Relaxed surfaces of ThIr2O6 (P-31m)

Miller indices refer to the conventional cell with roughly a = 5.3 Å, c = 4.8 Å. A slab's termination, or an adsorbate's site, needn't be the most stable one. Unless it was free, the lattice is the bulk crystal's, which may come from another functional.

A (0001) slab (6 Ir, 18 O and 3 Th atoms, net moment 4.2 μB), relaxed in r2SCAN with the first 9 atoms held:
27
Lattice="5.2164 0 0 -2.6082 4.5176 0 0 0 29.2221" pbc="T T F"
O 1.856 0 12.813
O -0.928 1.607 12.813
O 1.68 2.91 12.813
Ir 2.608 1.506 13.907
Ir 0 3.012 13.907
O 3.361 0 15.001
O 0.928 1.607 15.001
O -1.68 2.91 15.001
Th 0 0 16.409
O 1.99 0 7.897
O -0.995 1.723 7.897
O 1.613 2.794 7.897
Ir 2.608 1.506 8.867
Ir 0 3.012 8.867
O 3.347 0 10.012
O 0.935 1.619 10.012
O -1.673 2.898 10.012
Th 0 0 11.362
O 1.619 0 18.092
O -0.809 1.402 18.092
O 1.799 3.116 18.092
Ir 2.608 1.506 19.208
Ir 0 3.012 19.208
Th 0 0 19.982
O 2.979 0 20.48
O 1.119 1.938 20.48
O -1.489 2.58 20.48

A (0001) slab (12 Ir, 36 O and 6 Th atoms, net moment 7.9 μB), relaxed in r2SCAN with the first 20 atoms held:
54
Lattice="5.2164 0 0 0 9.0351 0 0 0 30.6295" pbc="T T F"
Th 0 0 12.813
Th 2.608 4.518 12.813
O 1.856 0 14.221
O 4.289 1.607 14.221
O 1.68 2.91 14.221
O 4.464 4.518 14.221
O 1.68 6.125 14.221
O 4.289 7.428 14.221
Ir 2.608 1.506 15.315
Ir 0 3.012 15.315
Ir 0 6.023 15.315
Ir 2.608 7.529 15.315
O 3.361 0 16.409
O 0.928 1.607 16.409
O 3.536 2.91 16.409
O 0.752 4.518 16.409
O 3.536 6.125 16.409
O 0.928 7.428 16.409
Th 0 0 17.816
Th 2.608 4.518 17.816
O 2.266 0 8.829
O 4.196 1.931 8.898
O 4.196 7.104 8.898
Th 0.031 0 9.196
O 1.577 2.852 9.217
O 1.577 6.184 9.217
O 4.553 4.518 9.291
Ir 2.639 1.56 10.116
Ir 2.639 7.475 10.116
Ir 5.188 3.066 10.233
Ir 5.188 5.969 10.233
O 3.68 0 11.039
O 0.847 1.378 11.155
O 0.847 7.657 11.155
O 3.512 2.881 11.37
O 3.512 6.154 11.37
O 0.739 4.518 11.477
O 1.869 0 19.152
O 4.312 1.637 19.259
O 4.312 7.398 19.259
O 1.761 3.139 19.475
O 1.761 5.896 19.475
O 4.144 4.518 19.591
Ir 2.636 1.451 20.397
Ir 2.636 7.584 20.397
Ir 5.185 2.958 20.514
Ir 5.185 6.077 20.514
O 3.272 0 21.339
O 1.031 1.666 21.413
Th 2.577 4.518 21.434
O 1.031 7.369 21.413
O 3.629 2.587 21.732
O 3.629 6.449 21.732
O 0.342 4.518 21.8

A (10-11) slab (8 Ir, 24 O and 4 Th atoms, net moment 7.9 μB), relaxed in r2SCAN:
36
Lattice="5.2164 0 0 2.6082 6.7409 0 0 0 28.1127" pbc="T T F"
O 4.362 6.111 7.868
O 0.873 2.074 8.185
Ir 0.178 0.297 8.477
O 7.021 5.284 8.665
O 3.606 1.012 9.149
Th 2.613 3.063 9.097
Ir 5.35 5.92 9.511
O 4.558 4.113 9.972
O 1.039 0.019 10.182
O 1.723 2.999 11.109
O 6.075 5.699 11.4
Ir 5.26 3.896 11.827
O 4.283 2.154 12.134
Th 0.025 0.029 12.381
O 3.572 4.643 12.592
Ir 2.605 2.892 12.938
O 1.878 1.053 13.333
O 6.136 3.754 13.638
O 6.905 6.7 14.475
O 3.338 2.66 14.78
Ir 2.612 0.822 15.175
O 4.252 5.811 15.52
Th 5.191 3.684 15.732
O 0.934 1.56 15.978
Ir 2.564 6.558 16.286
O 6.966 4.755 16.712
O 3.493 0.714 17.004
O 4.178 3.695 17.931
O 3.266 6.341 18.141
Ir 2.475 4.534 18.602
Th 2.604 0.651 19.016
O 1.61 2.701 18.964
O 6.02 5.171 19.448
Ir 5.038 3.416 19.636
O 4.343 1.64 19.928
O 3.463 4.343 20.245

A (10-12) slab (10 Ir, 30 O and 5 Th atoms, net moment 6.9 μB), relaxed in r2SCAN with the first 18 atoms held:
45
Lattice="5.2164 0 0 0 10.3279 0 0 0 26.9196" pbc="T T F"
O 4.464 4.634 11.408
Ir 0 6.481 11.636
O 0.928 8.24 11.913
O 1.68 3.228 12.187
Th 0 0 12.366
O 3.536 7.1 12.544
O 4.289 2.088 12.818
Ir 0 3.847 13.095
O 0.752 5.694 13.323
O 1.856 0.682 13.597
Ir 2.608 2.529 13.825
O 3.536 4.288 14.101
O 4.289 9.604 14.375
Th 2.608 6.376 14.554
O 0.928 3.148 14.733
O 1.68 8.464 15.007
Ir 2.608 10.222 15.283
O 3.361 1.742 15.511
O 1.797 1.124 7.902
O 4.484 0.168 8.19
Ir 0.312 1.839 8.826
O 0.725 3.625 8.877
O 2.317 8.574 8.904
Th 0.09 8.653 9.174
Ir 2.814 0.25 9.279
O 3.641 2.061 9.713
O 4.218 6.82 9.858
O 0.926 0.376 10.154
Th 2.584 3.975 10.285
O 1.65 6.039 10.587
Ir 2.675 7.747 10.806
O 3.769 9.508 10.822
O 4.423 7.005 15.794
Ir 5.194 8.857 16.055
O 0.939 0.262 16.312
O 1.606 5.555 16.597
Th 0.074 2.402 16.659
O 3.559 9.557 16.796
O 4.282 4.314 17.276
Ir 5.124 6.182 17.528
O 0.557 7.989 17.635
O 1.857 3.006 17.85
Ir 2.464 4.784 18.153
O 3.547 6.276 18.538
O 0.914 5.441 19.002
